Relaxed structures: amorphous Si59B31P10 oxide

A learned potential made each cell by melting and quenching, and DFT then relaxed it at 0 K.

A cell of the glass, with its volume free (B11O66P3Si21), relaxed in r2SCAN+rVV10:
101
Lattice="11.2409 0 0 0 11.2409 0 0 0 11.2409" pbc="T T T"
Si 10.314 3.591 0.032
B 8.135 8.501 0.068
O 11.139 4.947 0.201
O 8.797 3.667 0.562
Si 7.195 3.734 0.713
O 10.973 2.341 0.796
Si 1.171 5.705 0.861
O 4.175 10.767 0.957
O 8.631 9.16 1.143
O 4.566 5.239 1.33
O 6.933 5.193 1.381
O 6.576 2.549 1.603
O 2.027 4.628 1.724
B 5.759 5.822 1.678
O 0.585 6.898 1.761
B 0.044 1.947 2.067
O 0.239 0.62 2.271
O 3.986 2.881 2.286
Si 3.528 4.44 2.281
O 5.761 7.016 2.307
B 4.429 10.813 2.297
Si 5.411 2.179 2.677
Si 8.761 9.048 2.743
O 5.191 0.599 2.773
O 0.598 9.356 2.832
Si 0.143 7.798 3.007
O 0.138 2.852 3.102
O 9.759 7.81 3.114
O 3.945 9.848 3.11
O 9.452 10.431 3.233
Si 11.06 10.69 3.296
O 7.332 8.803 3.432
Si 6.308 7.585 3.709
O 3.65 5.043 3.785
O 5.876 2.797 4.104
O 0.849 7.202 4.312
O 7.067 6.352 4.456
O 5.085 8.043 4.619
Si 0.322 3.218 4.661
Si 4.145 9.371 4.665
O 0.157 11.103 4.823
O 10.486 4.434 4.921
O 1.771 3.767 5.047
O 2.715 8.833 5.176
B 6.177 2.202 5.304
Si 3.018 4.795 5.257
O 6.545 0.916 5.382
Si 1.791 7.585 5.567
O 4.733 10.505 5.581
B 10.775 0.717 5.688
O 11.104 2.05 5.672
B 7.535 6.177 5.701
O 8.285 4.973 5.887
O 2.58 6.203 5.905
P 9.809 5.255 6.033
O 10.12 6.665 6.103
O 4.053 4.101 6.262
O 6.87 9.566 6.335
O 6.13 2.967 6.456
Si 6.068 11.035 6.527
O 9.833 0.264 6.558
O 7.337 6.976 6.762
B 5.204 3.831 6.923
O 0.96 8.03 6.87
O 10.242 4.469 7.404
Si 7.373 8.486 7.387
O 4.967 0.341 7.669
O 7.334 0.286 7.661
Si 8.808 0.769 7.716
O 8.848 2.447 7.652
O 8.885 8.777 7.934
O 5.465 4.446 8.13
B 1.013 7.686 8.178
P 9.32 3.681 8.377
B 4.052 0.231 8.604
O 2.998 1.18 8.631
O 6.295 8.456 8.598
O 8.137 4.584 8.683
O 2.233 7.683 8.789
O 11.086 7.386 8.862
O 0.604 0.665 8.971
O 9.498 0.444 9.147
Si 9.924 8.477 9.143
B 10.736 11.119 9.24
Si 6.568 4.674 9.258
O 10.854 9.796 9.474
P 1.826 1.387 9.649
O 10.123 3.349 9.62
O 4.063 10.512 9.594
O 6.506 6.147 9.835
Si 5.964 7.663 9.948
O 1.591 2.787 9.974
O 4.404 7.571 10.278
Si 2.795 7.652 10.302
O 9.023 7.995 10.39
O 6.52 3.613 10.47
O 2.134 0.465 10.887
O 2.152 6.371 11.022
Si 3.206 10.458 10.974
O 2.435 9.042 11.075
O 6.784 8.358 11.168

A cell of the glass, with its volume free (B10O65P4Si20), relaxed in r2SCAN+rVV10:
99
Lattice="11.1931 0 0 0 11.1931 0 0 0 11.1931" pbc="T T T"
O 4.267 7.227 0.004
O 3.278 2.454 0.161
O 10.531 10.539 0.254
Si 4.327 1.273 0.398
O 7.207 6.233 0.498
O 7.019 10.892 0.476
O 10.108 3.764 0.732
P 3.03 7.74 0.731
O 3.286 9.319 0.774
O 8.287 1.838 0.88
O 5.775 1.886 0.925
P 7.024 0.96 1.201
O 10.927 8.379 1.208
B 10.395 9.643 1.291
O 3.865 0.264 1.562
Si 8.925 3.15 1.626
B 3.561 10.154 1.814
O 7.664 4.111 1.923
Si 7.28 5.694 2.009
O 2.638 7.14 2.005
O 9.646 9.998 2.349
O 1.124 0.403 2.548
O 5.855 5.881 2.737
O 6.998 0.829 2.76
O 8.489 6.385 2.878
O 9.491 2.733 3.094
O 3.592 9.664 3.09
O 2.587 2.311 3.493
P 1.736 1.028 3.713
B 9.223 5.91 3.935
Si 9.697 9.733 3.921
O 4.103 4.314 3.997
Si 5.043 5.63 4.107
Si 6.448 1.271 4.23
O 4.955 1.824 4.308
O 10.369 6.501 4.332
B 3.099 9.987 4.304
B 0.117 7.482 4.433
O 10.95 8.818 4.375
O 8.265 9.184 4.443
Si 3.747 2.861 4.521
Si 8.834 3.174 4.526
O 4.102 6.861 4.51
O 9.82 0.018 4.584
O 2.63 0.079 4.588
O 8.843 4.768 4.628
O 7.39 2.478 4.733
O 1.393 7.114 4.688
O 0.751 1.573 4.801
O 6.46 11.088 5.07
O 6.174 5.337 5.24
Si 2.843 7.481 5.302
O 3.018 9.104 5.316
Si 10.548 1.116 5.448
Si 7.352 9.857 5.598
O 9.743 2.479 5.696
O 3.199 2.861 6.066
O 6.471 8.681 6.293
O 2.833 6.992 6.836
O 8.325 10.444 6.769
O 10.909 0.43 6.906
Si 6.102 5.364 6.856
O 4.538 5.382 7.221
O 6.905 6.637 7.427
B 6.938 7.976 7.402
O 6.86 4.065 7.456
Si 3.22 2.257 7.566
O 1.951 1.157 7.673
O 4.563 1.382 7.699
B 3.659 6.34 7.724
P 0.529 0.884 8.113
Si 7.882 10.213 8.318
O 7.512 8.637 8.459
O 8.761 2.654 8.58
O 6.583 11.103 8.565
O 11.106 2.142 8.709
O 2.944 3.245 8.804
B 10.013 3.039 8.859
Si 7.358 3.483 8.878
Si 5.527 1.03 8.963
O 3.583 6.628 9.015
O 0.533 10.947 9.133
O 9.152 10.587 9.223
O 10.34 4.245 9.348
O 6.296 2.384 9.39
O 5.717 5.891 9.824
O 10.807 8.516 9.796
Si 10.507 10.097 9.908
O 7.637 4.57 10.043
O 4.575 0.544 10.169
B 4.332 6.154 10.163
Si 2.843 3.702 10.404
B 6.812 5.597 10.525
O 3.755 4.94 10.72
O 1.293 3.98 10.784
Si 10.993 4.547 10.81
O 1.841 7.701 10.87
O 10.899 6.13 11.043
Si 0.24 7.638 11.041

A cell of the glass, with its volume free (B11O64P3Si20), relaxed in r2SCAN+rVV10:
98
Lattice="11.4061 0 0 0 11.4061 0 0 0 11.4061" pbc="T T T"
Si 4.459 3.441 0.171
O 9.529 5.812 0.416
O 9.02 0.105 0.581
O 3.03 2.703 0.606
O 0.349 8.21 0.633
P 3.804 10.875 0.69
B 10.805 9.137 0.876
Si 8.024 5.884 1.015
O 4.483 7.321 1.168
O 5.536 3.174 1.33
O 4.698 9.956 1.561
O 3.206 0.491 1.759
O 1.074 1.742 1.802
P 2.648 1.974 1.927
O 7.838 2.085 1.884
O 7.898 7.21 1.921
Si 8.748 0.773 2.002
O 7.621 4.662 1.972
O 10.895 9.891 2.013
Si 6.843 3.293 2.276
Si 4.719 8.475 2.266
O 10.204 1.161 2.631
O 7.95 11.098 2.907
P 0.002 2.08 2.983
O 6.146 8.343 2.984
O 11.116 3.487 3.131
B 7.255 7.55 3.083
O 3.086 2.605 3.156
B 11.279 9.428 3.237
O 3.572 8.478 3.411
O 10.668 8.294 3.698
O 6.419 3.263 3.836
O 0.779 10.123 3.979
O 0.628 1.357 4.216
O 5.517 10.987 4.178
O 7.665 7.141 4.308
Si 7.133 11.141 4.301
O 2.968 0.095 4.545
B 11.048 7.373 4.648
Si 1.391 -0.001 4.713
B 3.603 8.002 4.688
O 7.422 1.164 5.021
O 4.445 6.976 5.021
O 0.944 7.309 5.039
Si 4.424 0.226 5.212
Si 6.368 2.395 5.207
O 10.122 6.549 5.183
O 7.692 9.947 5.198
O 4.895 1.757 5.463
Si 8.59 6.827 5.592
O 2.805 8.544 5.663
B 1.582 8.042 5.991
O 8.057 5.517 6.339
B 4.872 6.62 6.275
O 10.091 10.167 6.265
O 1.049 11.328 6.296
O 5.438 5.397 6.419
O 6.804 3.22 6.519
Si 8.555 9.667 6.52
O 4.439 10.817 6.606
O 8.538 8.063 6.657
Si 6.803 4.754 6.996
Si 11.021 11.279 6.985
O 10.213 1.319 7.161
O 1.03 8.219 7.23
O 4.74 7.478 7.328
O 7.908 10.494 7.748
Si 3.938 10.504 8.109
O 2.517 9.794 8.172
B 1.629 8.784 8.341
B 10.01 0.849 8.458
O 6.896 4.903 8.613
O 10.902 11.164 8.637
Si 5.243 7.936 8.797
O 5.057 9.546 8.829
O 3.85 0.52 8.904
O 6.784 7.506 9.035
Si 7.757 11.331 9.127
O 6.398 0.758 9.225
O 8.926 1.072 9.224
O 9.054 6.181 9.498
Si 7.437 6.113 9.556
O 1.3 8.347 9.569
Si 4.983 1.097 9.885
O 4.345 7.221 9.924
O 4.858 2.676 10.201
O 11.264 6.276 10.285
O 7.929 10.262 10.325
B 9.947 6.089 10.538
Si 0.931 7.373 10.784
O 7.028 5.887 11.12
O 4.868 0.336 11.347
O 4.233 4.993 11.33
O 2.238 6.616 11.331
Si 3.836 6.557 11.299
O 2.8 10.203 11.288
B 8.909 10.354 11.273
O 9.771 9.306 11.398

A cell of the glass, with its volume free (B10O65P4Si20), relaxed in r2SCAN+rVV10:
99
Lattice="11.3371 0 0 0 11.3371 0 0 0 11.3371" pbc="T T T"
Si 0.293 3.834 0.074
O 8.431 4.64 0.424
P 1.375 1.089 0.523
O 1.398 4.793 0.721
B 4.517 4.01 0.812
O 5.835 4.342 0.964
O 1.869 8.277 0.973
O 10.408 3.499 1.082
B 9.051 3.665 1.165
O 0.291 0.491 1.283
O 6.738 8.067 1.361
O 2.636 1.501 1.458
O 8.287 2.842 1.926
O 3.71 4.103 1.914
Si 2.273 4.787 2.089
O 3.007 10.444 2.155
O 4.211 8.132 2.281
Si 2.638 7.877 2.374
Si 5.742 8.501 2.543
P 3.082 0.487 2.61
O 2.475 6.292 2.577
O 5.916 10.094 2.716
O 7.051 1.125 2.861
B 8.181 1.883 2.879
O 10.813 5.885 2.878
O 4.493 0.975 3.022
O 1.353 4.016 3.189
B 9.944 6.883 3.233
Si 5.897 0.191 3.42
O 8.623 6.57 3.383
O 10.402 8.158 3.438
O 1.796 8.507 3.599
O 2.178 0.865 3.807
O 9.12 1.621 3.84
O 6.211 7.671 3.836
Si 0.083 4.752 3.874
O 0.114 10.474 4.035
Si 0.322 8.873 4.149
O 10.243 3.682 4.18
B 10.201 2.328 4.269
Si 7.433 6.807 4.442
Si 0.863 0.418 4.637
O 11.248 1.668 4.86
O 6.852 5.41 5.025
O 6.004 11.299 5.012
O 0.545 5.561 5.179
O 7.996 7.698 5.684
O 0.338 8.465 5.724
O 1.422 11.293 6.12
O 3.826 10.524 6.192
O 4.605 4.636 6.277
Si 5.468 10.682 6.385
O 3.507 2.098 6.472
Si 6.105 5.138 6.463
Si 0.969 5.417 6.732
B 1.245 8.147 6.673
O 6.058 9.218 6.717
P 2.497 10.604 6.932
Si 3.559 3.554 7.001
O 2.126 4.38 6.956
Si 7.05 7.954 6.981
O 6.206 6.592 7.247
O 1.39 6.932 7.229
O 2.101 9.141 7.178
O 6.95 3.998 7.254
O 10.955 4.99 7.494
O 5.721 0.309 7.618
O 8.053 8.316 8.191
O 2.562 11.285 8.274
O 7.333 1.682 8.632
Si 7.505 3.283 8.579
O 3.971 3.741 8.615
B 6.532 0.597 8.682
O 9.09 3.566 8.679
Si 10.121 4.788 8.84
O 9.301 6.157 9.129
O 10.537 8.52 9.085
Si 9.095 7.747 9.277
Si 3.277 0.248 9.721
O 4.033 1.636 9.744
B 4.008 3.036 9.742
O 6.547 11.068 9.745
B 0.304 8.205 9.769
O 6.748 3.853 9.885
O 1.523 8.889 9.885
O 11.143 4.403 10.014
B 5.615 10.094 10.03
O 4.269 10.365 10.02
O 5.972 8.831 10.332
O 3.185 6.922 10.596
O 0.514 7.07 10.569
O 6.636 6.313 10.739
O 8.51 8.113 10.739
O 2.02 0.204 10.758
P 1.988 7.687 10.881
O 3.993 3.622 10.968
O 1.067 2.405 11.102
Si 6.952 7.839 11.133
Si 6.911 4.789 11.183

A cell of the glass, with its volume free (B11O64P3Si20), relaxed in r2SCAN+rVV10:
98
Lattice="11.3175 0 0 0 11.3175 0 0 0 11.3175" pbc="T T T"
O 9.896 8.871 0.202
O 4.283 0.963 0.741
O 6.235 2.292 0.717
O 3.146 7.459 0.846
B 4.887 2.183 0.876
Si 0.198 4.368 0.889
O 1.275 5.571 0.954
Si 4.185 8.696 0.967
Si 7.041 7.741 1.14
B 1.169 1.879 1.214
O 4.169 3.299 1.254
Si 8.474 4.886 1.291
O 10.085 5.021 1.314
O 7.731 6.327 1.513
P 9.446 9.449 1.63
O 5.533 8.043 1.701
O 3.399 9.925 1.671
O 0.751 3.085 1.771
Si 2.339 6.432 1.802
O 7.995 8.908 1.778
O 9.597 10.884 1.782
Si 3.348 0.217 1.859
O 1.901 0.95 1.911
O 8.16 3.808 2.461
O 3.355 5.426 2.563
O 10.315 8.553 2.593
Si 4.255 4.117 2.668
O 5.779 4.568 3.042
O 1.608 7.28 2.979
O 4.064 0.435 3.297
O 6.205 2.031 3.372
Si 6.936 3.484 3.448
O 3.829 3.029 3.81
B 9.952 8.184 3.886
Si 4.74 1.688 4.02
O 8.73 8.588 4.312
Si 1.062 6.981 4.462
O 1.176 5.355 4.645
O 10.836 7.467 4.624
O 6.407 8.683 4.629
B 7.615 8.08 4.908
O 7.538 3.588 4.955
O 0.733 3.014 5.121
B 5.171 8.319 5.091
O 4.12 9.212 5.147
O 4.977 1.336 5.554
O 4.949 7.069 5.644
O 1.951 7.686 5.593
O 7.723 6.982 5.702
O 2.128 1.2 5.796
P 1.142 4.35 5.842
B 0.939 1.865 5.881
O 5.307 4.339 6.027
O 2.652 4.016 6.187
Si 2.926 8.8 6.228
Si 6.828 3.831 6.365
B 5.168 0.355 6.464
O 6.36 10.995 6.534
O 2.034 10.064 6.641
O 0.022 1.565 6.853
Si 4.012 4.244 7.007
O 0.365 4.78 6.991
Si 2.536 0.224 7.061
O 7.655 4.912 7.238
Si 7.59 6.513 7.239
O 4.136 0.107 7.338
Si 4.693 6.987 7.271
O 8.396 9.35 7.336
O 6.621 2.587 7.395
O 3.71 8.243 7.551
O 3.902 5.671 7.748
Si 7.222 10.406 7.752
O 6.179 6.992 7.91
B 0.52 1.445 8.145
O 4.374 3.093 8.098
O 8.798 7.141 8.117
B 9.07 8.463 8.168
O 1.735 0.817 8.341
B 5.709 2.856 8.398
O 7.918 0.29 8.571
O 6.233 9.583 8.743
O 11.165 2.069 9.124
O 10.029 8.871 9.061
O 6.128 3.002 9.662
Si 8.312 0.281 10.143
Si 6.269 9.412 10.339
P 10.584 9.65 10.291
O 9.827 11.012 10.267
B 0.248 2.478 10.361
O 0.708 9.723 10.355
O 8.362 1.795 10.654
O 0.016 3.782 10.703
Si 7.179 2.872 10.876
O 7.005 8.035 10.85
O 4.756 9.32 10.891
O 7.199 10.658 10.882
O 0.863 1.603 11.22
O 7.873 4.285 11.224

A cell of the glass, with its volume free (B11O64P3Si20), relaxed in r2SCAN+rVV10:
98
Lattice="11.0103 0 0 0 11.0103 0 0 0 11.0103" pbc="T T T"
Si 8.73 4.521 0.336
O 8.363 10.745 0.383
O 5.089 4.008 0.642
O 5.94 1.626 0.935
P 9.776 10.577 1.016
O 5.128 9.04 1.075
O 3.247 5.634 1.598
O 9.968 0.83 1.83
Si 4.131 4.292 1.871
O 8.659 4.661 1.946
O 9.629 9.335 1.922
O 3.038 3.037 1.969
B 6.453 1.645 2.209
B 2.021 2.361 2.33
O 2.284 7.878 2.415
O 7.558 2.355 2.488
O 7.247 8.119 2.526
Si 5.631 8.45 2.496
O 1.072 1.662 2.68
P 3.182 6.784 2.696
O 4.727 7.135 2.852
B 10.515 1.436 3.047
Si 8.591 3.455 3.033
Si 8.536 8.983 3.101
O 5.801 0.967 3.19
O 10.013 2.745 3.253
O 4.866 4.435 3.316
O 5.368 9.496 3.698
O 7.853 10.346 3.665
O 2.898 5.934 4
O 9.518 8.301 4.149
Si 6.324 10.748 4.085
O 10.487 0.56 4.15
O 7.962 4.099 4.379
Si 4.061 4.962 4.666
O 9.831 5.892 4.924
O 3.466 3.588 5.262
Si 10.134 7.431 5.361
Si 8.483 5.167 5.454
O 6.27 0.11 5.64
Si 10.551 0.843 5.728
O 7.385 6.301 5.829
O 0.672 7.531 5.762
O 4.752 5.78 5.879
O 1.044 1.343 6.114
O 9.474 1.986 6.156
O 3.166 7.469 6.368
B 2.134 0.623 6.53
O 6.67 8.679 6.506
O 3.336 1.267 6.552
O 10.182 10.565 6.64
Si 3.727 2.809 6.663
O 9.268 7.854 6.668
O 8.844 4.448 6.839
B 4.256 6.751 6.754
Si 7.7 7.489 6.895
O 2.087 10.318 6.876
O 5.335 2.763 6.997
Si 1.682 7.362 7.021
Si 6.61 10.245 6.955
Si 9.037 2.956 7.359
O 8.026 10.575 7.613
O 2.97 3.606 7.813
O 1.63 5.898 7.771
B 9.38 10.719 7.772
O 7.57 2.448 7.924
O 4.779 6.95 8.004
B 1.522 9.844 8.047
O 5.389 10.509 7.992
P 6.228 3.203 8.189
O 1.375 8.477 8.153
O 6.326 4.644 8.384
O 7.638 7.159 8.449
O 10.139 3.015 8.489
Si 2.309 4.762 8.727
O 9.831 0.078 8.981
O 1.201 10.712 9.021
B 5.423 10.356 9.343
O 5.62 2.466 9.461
O 3.503 5.387 9.637
Si 4.534 6.633 9.587
B 0.081 0.198 9.721
O 1.265 4.011 9.68
Si 10.985 3.04 9.857
Si 7.498 7.025 10.028
O 6.624 10.442 9.974
O 4.312 10.046 10.07
O 0.33 1.538 10.245
O 5.975 6.561 10.353
O 3.82 7.807 10.468
B 7.608 9.838 10.636
O 8.536 5.972 10.669
O 7.851 8.5 10.659
O 7.55 3.522 10.842
B 4.385 8.962 10.923
Si 6.085 2.91 10.973
O 10.122 3.812 10.991
O 10.844 10.324 11.005
